Relaxed structures: Fm-3m Pt(100) on P4/nmm BiOBr(001)

2 cells of Pt(100) on 1 of BiOBr(001), with [010] along [100]; the film is strained by −0.2% and −0.2% in the plane and +0.5% along its normal. The learned potential PET-MAD placed the film on the substrate, for up to three pairs of terminations. DFT then relaxed up to 6 Å on each side of the interface, with the rest of the substrate held and the rest of the film rigid, and the same atoms of each slab alone.

The interface (6 Bi, 6 Br, 6 O and 12 Pt atoms), relaxed in r2SCAN+rVV10:
30
Lattice="3.9257 0 0 0 3.9257 0 0 0 48" pbc="T T F"
Br 1.959 0.004 6.917
Bi 3.92 1.962 8.51
O 3.923 0.003 9.751
O 1.96 1.964 9.751
Bi 1.96 0.003 10.997
Br 0 1.963 12.537
Br 1.963 0 15.091
Bi 0 1.963 16.639
O 0 0 17.887
O 1.963 1.963 17.887
Bi 1.963 0 19.136
Br 0 1.963 20.683
Br 1.963 0 23.237
Bi 0.013 1.969 24.775
O 0.014 0.006 26.026
O 1.975 1.97 26.026
Bi 1.972 0.005 27.266
Br 0.03 1.976 28.778
Pt 0.21 2.054 31.287
Pt 2.153 0.083 31.423
Pt 0.187 0.08 33.295
Pt 2.147 2.044 33.294
Pt 2.147 0.08 35.227
Pt 0.183 2.042 35.254
Pt 0.185 0.081 37.185
Pt 2.148 2.043 37.185
Pt 2.148 0.08 39.153
Pt 0.185 2.043 39.153
Pt 0.184 0.08 41.073
Pt 2.147 2.043 41.073

The slab of P4/nmm BiOBr(001) alone (6 Bi, 6 Br and 6 O atoms), relaxed in r2SCAN+rVV10:
18
Lattice="3.9257 0 0 0 3.9257 0 0 0 35.84" pbc="T T F"
Br 1.959 0.004 6.95
Bi 3.92 1.962 8.543
O 3.923 0.003 9.784
O 1.96 1.964 9.784
Bi 1.96 0.003 11.03
Br 0 1.963 12.57
Br 1.963 0 15.124
Bi 0 1.963 16.672
O 0 0 17.92
O 1.963 1.963 17.92
Bi 1.963 0 19.169
Br 0 1.963 20.716
Br 1.963 0 23.27
Bi 3.921 1.962 24.815
O 3.925 0 26.06
O 1.962 1.962 26.059
Bi 1.962 3.925 27.302
Br 3.924 1.963 28.89

The strained slab of Fm-3m Pt(100) alone (12 Pt atoms), relaxed in r2SCAN+rVV10:
12
Lattice="3.9257 0 0 0 3.9257 0 0 0 23.04" pbc="T T F"
Pt 2.168 0.095 6.694
Pt 0.205 2.057 6.694
Pt 0.205 0.094 8.597
Pt 2.168 2.057 8.597
Pt 2.168 0.093 10.544
Pt 0.205 2.056 10.544
Pt 0.206 0.092 12.501
Pt 2.169 2.055 12.501
Pt 2.169 0.092 14.469
Pt 0.206 2.054 14.469
Pt 0.205 0.092 16.389
Pt 2.168 2.055 16.389
